Relaxed structures from a DFT study of Ruddlesden-Popper Sr3Ti2O7 with 1 Ba for Sr in 2 formula units; stress-free

They can include metastable forms, forms that only their symmetry keeps from distorting, and reference structures, such as a clean host or a free molecule. Many lattices were held, and may come from another functional. Learned potentials proposed many of the starting structures, and made any amorphous part.

A crystal, started in the Ruddlesden–Popper n = 2 structure (BaSr5Ti4O14), loosely relaxed in PBEsol with the lattice free:
{"group": "Amm2", "cell": {"a": 5.518, "b": 5.517, "c": 20.43}, "sites": [["Ba", "2b", 0.5, 0, 0.6869], ["O", "2a", 0, 0, 0.3065], ["O", "2a", 0, 0, 0.4997], ["O", "2a", 0, 0, 0.6924], ["O", "2b", 0.5, 0, 0.0001], ["O", "2b", 0.5, 0, 0.1927], ["O", "2b", 0.5, 0, 0.8105], ["O", "8f", 0.2479, 0.2477, 0.0943], ["O", "8f", 0.2495, 0.2494, 0.4046], ["Sr", "2a", 0, 0, 0.0004], ["Sr", "2a", 0, 0, 0.1833], ["Sr", "2a", 0, 0, 0.8175], ["Sr", "2b", 0.5, 0, 0.3176], ["Sr", "2b", 0.5, 0, 0.5002], ["Ti", "2a", 0, 0, 0.4029], ["Ti", "2a", 0, 0, 0.5962], ["Ti", "2b", 0.5, 0, 0.0969], ["Ti", "2b", 0.5, 0, 0.9043]]}

A crystal, started in the Ruddlesden–Popper n = 2 structure (BaSr5Ti4O14), relaxed in PBEsol with the lattice free:
{"group": "Cmmm", "cell": {"a": 5.524, "b": 20.304, "c": 5.525}, "sites": [["Ba", "2c", 0, 0.5, 0.5], ["O", "2b", 0, 0.5, 0], ["O", "2d", 0, 0, 0.5], ["O", "4i", 0, 0.3057, 0], ["O", "4j", 0, 0.1945, 0.5], ["O", "16r", 0.2482, 0.098, 0.2483], ["Sr", "2a", 0, 0, 0], ["Sr", "4i", 0, 0.1844, 0], ["Sr", "4j", 0, 0.3155, 0.5], ["Ti", "4i", 0, 0.401, 0], ["Ti", "4j", 0, 0.099, 0.5]]}

A crystal, started in the Ruddlesden–Popper n = 2 structure (BaSr5Ti4O14), relaxed in r2SCAN+rVV10 with the lattice free:
{"group": "Cmmm", "cell": {"a": 5.533, "b": 20.383, "c": 5.533}, "sites": [["Ba", "2c", 0, 0.5, 0.5], ["O", "2b", 0, 0.5, 0], ["O", "2d", 0, 0, 0.5], ["O", "4i", 0, 0.306, 0], ["O", "4j", 0, 0.1942, 0.5], ["O", "16r", 0.248, 0.098, 0.2481], ["Sr", "2a", 0, 0, 0], ["Sr", "4i", 0, 0.1846, 0], ["Sr", "4j", 0, 0.3152, 0.5], ["Ti", "4i", 0, 0.4011, 0], ["Ti", "4j", 0, 0.0989, 0.5]]}

A crystal, started in the Ruddlesden–Popper n = 2 structure (BaSr5Ti4O14), relaxed in LDA with the lattice free:
{"group": "Cmmm", "cell": {"a": 5.473, "b": 20.116, "c": 5.473}, "sites": [["Ba", "2c", 0, 0.5, 0.5], ["O", "2b", 0, 0.5, 0], ["O", "2d", 0, 0, 0.5], ["O", "4i", 0, 0.3054, 0], ["O", "4j", 0, 0.1947, 0.5], ["O", "16r", 0.2481, 0.098, 0.2482], ["Sr", "2a", 0, 0, 0], ["Sr", "4i", 0, 0.1845, 0], ["Sr", "4j", 0, 0.3154, 0.5], ["Ti", "4i", 0, 0.401, 0], ["Ti", "4j", 0, 0.099, 0.5]]}
